Relaxed structures from a DFT study of the reaction Ge2H5* → GeH2* + GeH3* (decomposition of an adsorbed fragment; the group's GeH3 moves to a surface Si atom that is two bonds from its site, and its Ge atom bonds to a surface Si atom that is three or more bonds from its site) at the two atoms of one dimer (Si-Ge2H5 and Si-H) on otherwise clean Si(001)-2×1

They can include metastable forms and reference structures, such as a clean host or a free molecule. Learned potentials proposed many of the starting structures, and made any amorphous part.

A slab (Ge2H38Si112), relaxed in r2SCAN+rVV10 with the first 64 atoms held:
152
Lattice="15.3748 0 0 0 15.3748 0 0 0 25" pbc="T T F"
H 1.922 0.789 6
H 5.766 0.789 6
H 9.609 0.789 6
H 13.453 0.789 6
H 1.922 3.055 6
H 5.766 3.055 6
H 9.609 3.055 6
H 13.453 3.055 6
H 1.922 4.633 6
H 5.766 4.633 6
H 9.609 4.633 6
H 13.453 4.633 6
H 1.922 6.899 6
H 5.766 6.899 6
H 9.609 6.899 6
H 13.453 6.899 6
H 1.922 8.476 6
H 5.766 8.476 6
H 9.609 8.476 6
H 13.453 8.476 6
H 1.922 10.742 6
H 5.766 10.742 6
H 9.609 10.742 6
H 13.453 10.742 6
H 1.922 12.32 6
H 5.766 12.32 6
H 9.609 12.32 6
H 13.453 12.32 6
H 1.922 14.586 6
H 5.766 14.586 6
H 9.609 14.586 6
H 13.453 14.586 6
Si 1.922 1.922 6.968
Si 5.766 1.922 6.968
Si 9.609 1.922 6.968
Si 13.453 1.922 6.968
Si 1.922 5.766 6.968
Si 5.766 5.766 6.968
Si 9.609 5.766 6.968
Si 13.453 5.766 6.968
Si 1.922 9.609 6.968
Si 5.766 9.609 6.968
Si 9.609 9.609 6.968
Si 13.453 9.609 6.968
Si 1.922 13.453 6.968
Si 5.766 13.453 6.968
Si 9.609 13.453 6.968
Si 13.453 13.453 6.968
Si 0 1.922 8.327
Si 3.844 1.922 8.327
Si 7.687 1.922 8.327
Si 11.531 1.922 8.327
Si 0 5.766 8.327
Si 3.844 5.766 8.327
Si 7.687 5.766 8.327
Si 11.531 5.766 8.327
Si 0 9.609 8.327
Si 3.844 9.609 8.327
Si 7.687 9.609 8.327
Si 11.531 9.609 8.327
Si 0 13.453 8.327
Si 3.844 13.453 8.327
Si 7.687 13.453 8.327
Si 11.531 13.453 8.327
Si 15.308 0.001 9.683
Si 3.905 3.846 9.688
Si 7.669 3.846 9.694
Si 15.344 3.845 9.692
Si 11.566 3.852 9.706
Si 3.858 7.681 9.678
Si 7.634 7.685 9.675
Si 11.574 7.673 9.666
Si 15.321 7.684 9.678
Si 3.9 11.539 9.671
Si 7.667 11.535 9.674
Si 11.608 11.543 9.666
Si 15.365 11.533 9.683
Si 3.867 15.372 9.695
Si 7.629 15.371 9.695
Si 11.528 15.368 9.702
Si 1.889 0 10.942
Si 1.944 3.843 10.94
Si 1.897 7.687 10.942
Si 9.61 7.651 10.899
Si 1.956 11.533 10.943
Si 9.65 11.563 10.9
Si 9.61 3.867 10.997
Si 9.564 15.349 10.994
Si 13.419 0.005 11.142
Si 5.737 7.674 11.119
Si 13.442 7.675 11.132
Si 13.487 11.535 11.131
Si 5.779 11.554 11.117
Si 5.794 3.847 11.154
Si 13.462 3.849 11.158
Si 5.747 15.364 11.165
Si 9.716 9.607 12.106
Si 1.917 1.922 12.269
Si 9.59 1.919 12.296
Si 1.912 5.764 12.268
Si 9.591 5.806 12.332
Si 1.944 9.61 12.269
Si 9.545 13.411 12.327
Si 1.919 13.454 12.271
Si 5.751 9.615 12.469
Si 13.492 9.606 12.517
Si 13.456 13.453 12.544
Si 5.761 1.922 12.563
Si 13.439 1.921 12.564
Si 5.761 5.776 12.566
Si 13.43 5.772 12.573
Si 5.778 13.438 12.587
Si 7.877 9.62 13.469
Si 11.444 9.602 13.693
Si 0.101 1.816 13.805
Si 7.781 1.821 13.832
Si 3.73 2.028 13.809
Si 11.408 2.02 13.826
Si 3.727 5.657 13.801
Si 11.389 5.737 13.834
Si 0.098 5.878 13.805
Si 0.125 9.502 13.795
Si 3.767 9.718 13.802
Si 3.734 13.346 13.808
Si 11.418 13.392 13.783
Si 0.103 13.561 13.809
Si 7.754 5.887 13.893
Si 7.781 13.432 13.919
Si 0.984 3.848 14.538
Si 2.864 7.694 14.533
Si 0.996 11.532 14.538
Si 2.847 15.373 14.544
Si 10.491 0.005 14.568
Si 8.68 3.848 14.587
Si 10.829 7.731 14.97
Si 8.432 7.92 14.988
Si 8.386 11.344 14.977
Si 10.787 11.459 14.978
Si 10.898 3.867 15.228
Si 0.622 0.002 15.266
Si 3.208 3.845 15.266
Si 0.64 7.693 15.26
Si 3.222 11.529 15.263
Si 8.282 15.35 15.251
H 11.362 7.806 16.362
H 6.127 9.609 16.597
Ge 7.665 9.623 16.594
H 13.322 11.362 16.944
Ge 11.806 11.461 17.122
H 11.488 12.762 17.854
H 11.34 10.286 17.975
H 8.149 9.619 18.052
